Relaxed point defects in Hf4ZrN5 (I4/m)

Each is one defect in a periodic cell, named by the atoms that it adds and removes. Nearby atoms may have rearranged, and its site needn't be the most stable one. Unless it was free, the lattice is the bulk crystal's, which may come from another functional.

Ta in place of one Hf atom (Hf31N40TaZr8), relaxed in r2SCAN:
80
Lattice="-7.1798 7.1798 0 7.1798 0 9.0657 14.3596 14.3596 18.1314" pbc="T T T"
Hf -5.027 7.94 2.233
N -1.387 4.316 2.264
Hf 1.439 2.858 4.548
N 0.733 4.984 4.529
N -2.192 6.455 4.536
Hf -2.859 8.62 4.534
N 4.325 1.396 6.8
Zr 3.598 3.592 6.796
Hf 0.736 5.034 6.798
N 2.862 5.796 6.8
N 0.004 7.185 6.799
Hf 2.153 7.94 6.834
Hf -0.718 9.338 6.817
N -1.387 11.496 6.804
N 6.443 2.203 9.067
N 3.596 3.6 9.067
Hf 5.759 4.324 9.067
Hf 2.859 5.741 9.067
N 4.99 6.455 9.067
Zr 0.018 7.21 9.067
N 2.217 7.877 9.066
Hf 4.317 8.627 9.067
Ta 1.432 9.986 9.069
N 0.735 12.152 9.067
Hf 7.918 5.015 11.319
Hf 5.028 6.444 11.335
N 7.183 7.177 11.329
N 4.32 8.578 11.332
Hf 6.447 9.333 11.334
Zr 3.579 10.773 11.317
N 5.784 11.497 11.332
N 2.86 12.967 11.333
Hf 2.157 15.09 11.329
N 8.575 2.874 11.353
Hf 10.039 5.742 13.601
Zr 7.185 7.183 13.595
N 9.377 7.91 13.61
N 6.453 9.378 13.608
Hf 8.618 10.038 13.585
N 3.592 10.77 13.588
N 10.771 10.77 13.611
Hf 5.75 11.506 13.601
N 7.913 12.164 13.605
N 4.988 13.635 13.597
Zr 7.185 14.363 13.605
Hf 4.321 15.8 13.599
N 8.575 10.054 15.848
Hf 12.208 6.444 15.864
N 11.499 8.578 15.867
Zr 10.759 10.773 15.881
Hf 7.918 12.195 15.879
N 10.04 12.967 15.866
N 7.183 14.357 15.87
Hf 9.337 15.09 15.87
Hf 6.447 16.513 15.865
N 5.784 18.677 15.868
N 13.63 9.378 18.133
N 10.769 10.773 18.132
Hf 12.931 11.499 18.133
Hf 10.035 12.913 18.133
N 12.176 13.634 18.132
Zr 7.19 14.375 18.132
N 9.389 15.083 18.133
Hf 11.501 15.806 18.132
Hf 8.617 17.212 18.132
N 7.904 19.353 18.132
N 15.758 10.043 20.4
Hf 15.096 12.214 20.401
Hf 12.206 13.626 20.398
N 14.363 14.365 20.401
N 11.505 15.755 20.399
Hf 13.642 16.518 20.381
Zr 10.778 17.952 20.404
N 10.041 20.155 20.4
Hf 17.218 12.921 22.664
N 16.557 15.089 22.655
N 13.633 16.558 22.657
Hf 12.93 18.686 22.664
Hf 19.386 13.626 24.933
N 15.758 17.223 24.931

Ta in place of one Zr atom (Hf32N40TaZr7), relaxed in r2SCAN:
80
Lattice="-7.1798 7.1798 0 7.1798 0 9.0657 14.3596 14.3596 18.1314" pbc="T T T"
Ta 0 0 0
N -3.59 3.59 0
N -1.391 4.314 2.267
Hf -5.034 7.913 2.254
Hf 1.434 2.853 4.534
N 3.59 3.59 4.533
N 0.728 4.983 4.539
N -2.197 6.452 4.539
Zr 0 7.18 4.535
Hf -2.853 8.614 4.532
N 4.322 1.392 6.801
Zr 3.59 3.59 6.802
Hf 0.733 5.034 6.812
N 2.858 5.788 6.801
N 0 7.18 6.828
Hf 2.146 7.913 6.812
Hf -0.733 9.326 6.812
N -1.391 11.494 6.799
N 6.463 2.172 9.066
Hf 5.749 4.328 9.066
Hf 2.841 5.749 9.066
N 4.976 6.443 9.066
Zr 7.18 7.18 9.066
N 2.172 7.896 9.066
Hf 4.328 8.611 9.066
Hf 1.43 10.02 9.066
N 3.59 10.77 9.066
N 0.737 12.156 9.066
N 8.571 2.858 11.331
Hf 7.918 5.023 11.334
Hf 5.023 6.442 11.334
N 7.18 7.18 11.339
N 4.314 8.571 11.333
Hf 6.442 9.337 11.334
Zr 3.59 10.77 11.329
N 5.788 11.501 11.331
N 2.866 12.969 11.333
Hf 2.157 15.097 11.334
Hf 10.033 5.746 13.598
N 9.377 7.908 13.605
N 6.452 9.377 13.605
Hf 8.614 10.033 13.598
N 10.77 10.77 13.599
Hf 5.746 11.507 13.6
N 7.908 12.163 13.592
N 4.983 13.632 13.592
Hf 4.327 15.793 13.6
Hf 12.203 6.442 15.864
N 11.494 8.571 15.865
N 8.571 10.038 15.866
Zr 10.77 10.77 15.868
Hf 7.918 12.203 15.864
N 10.045 12.969 15.865
N 7.18 14.36 15.858
Hf 9.337 15.097 15.864
Hf 6.442 16.516 15.864
N 5.788 18.681 15.866
N 13.623 9.383 18.131
Hf 12.929 11.519 18.131
Hf 10.032 12.928 18.131
N 12.187 13.643 18.131
N 9.383 15.096 18.131
Hf 11.519 15.79 18.131
Hf 8.611 17.211 18.131
N 7.896 19.367 18.131
N 15.75 10.045 20.398
Hf 15.093 12.214 20.385
Hf 12.214 13.626 20.385
N 14.36 14.36 20.369
N 11.501 15.751 20.396
Hf 13.626 16.505 20.385
Zr 10.77 17.949 20.395
N 10.038 20.148 20.396
Hf 17.213 12.926 22.665
Zr 14.36 14.36 22.662
N 16.556 15.087 22.658
N 13.632 16.556 22.658
Hf 12.926 18.686 22.663
Hf 19.394 13.626 24.943
N 15.75 17.225 24.93

Ta in place of one N atom (Hf32N39TaZr8), relaxed in r2SCAN:
80
Lattice="-7.1798 7.1798 0 7.1798 0 9.0657 14.3596 14.3596 18.1314" pbc="T T T"
N -1.338 4.346 2.236
Hf -5.008 7.924 2.273
Hf 1.443 2.862 4.536
N -2.19 6.473 4.532
Hf -2.864 8.626 4.515
Zr -0.01 7.235 4.607
N 0.721 4.962 4.718
N -1.451 11.497 6.673
N 4.304 1.386 6.781
Zr 3.529 3.555 6.758
Hf 0.715 5.03 6.835
N 2.845 5.767 6.807
N 0.01 7.189 6.833
Hf 2.184 7.872 6.751
Hf -0.741 9.34 6.81
Hf 5.354 4.367 8.791
Hf 1.742 9.811 8.805
N 6.475 2.241 9.045
N 4.921 6.49 9.031
Hf 2.807 5.725 9.066
Zr 7.186 7.105 9.082
Zr 0.021 7.188 9.073
N 2.238 7.764 9.092
Hf 4.373 8.583 9.064
Ta 0.422 11.629 9.591
N 8.59 2.914 11.295
Hf 5.058 6.416 11.328
N 4.331 8.579 11.32
Hf 6.437 9.353 11.332
Zr 3.566 10.783 11.319
N 5.772 11.521 11.321
Hf 2.192 15.161 11.334
N 7.185 7.319 11.393
N 2.979 13.043 11.395
Hf 8.072 5.376 11.705
N 9.405 7.955 13.603
N 6.459 9.401 13.592
Hf 8.635 10.07 13.588
N 3.599 10.788 13.572
Hf 5.752 11.513 13.574
N 7.912 12.184 13.6
N 5.022 13.66 13.572
Hf 4.357 15.824 13.577
Hf 10.096 5.772 13.662
N 8.608 10.005 15.748
Hf 12.213 6.47 15.82
N 11.529 8.577 15.837
Zr 10.815 10.781 15.825
N 10.067 12.95 15.844
Hf 6.455 16.516 15.849
Hf 7.912 12.191 15.924
N 7.17 14.367 15.851
Hf 9.322 15.057 15.877
N 5.793 18.685 15.879
N 13.627 9.355 18.121
N 10.887 10.739 18.101
Hf 12.912 11.532 18.139
Hf 9.994 12.884 18.15
N 12.161 13.641 18.124
N 9.367 15.097 18.14
Hf 11.504 15.793 18.122
Hf 8.584 17.206 18.137
N 10.61 17.855 18.147
N 7.881 19.336 18.142
N 15.746 10.075 20.392
Hf 15.089 12.219 20.378
Hf 12.234 13.665 20.386
N 14.39 14.386 20.388
N 11.531 15.783 20.382
Hf 13.659 16.564 20.373
Zr 10.777 17.952 20.39
N 10.048 20.145 20.393
Hf 17.223 12.933 22.642
Zr 14.382 14.374 22.639
N 10.782 17.97 22.639
N 16.559 15.09 22.67
N 13.657 16.567 22.656
Hf 12.925 18.692 22.675
Hf 19.387 13.642 24.935
N 15.73 17.2 24.941
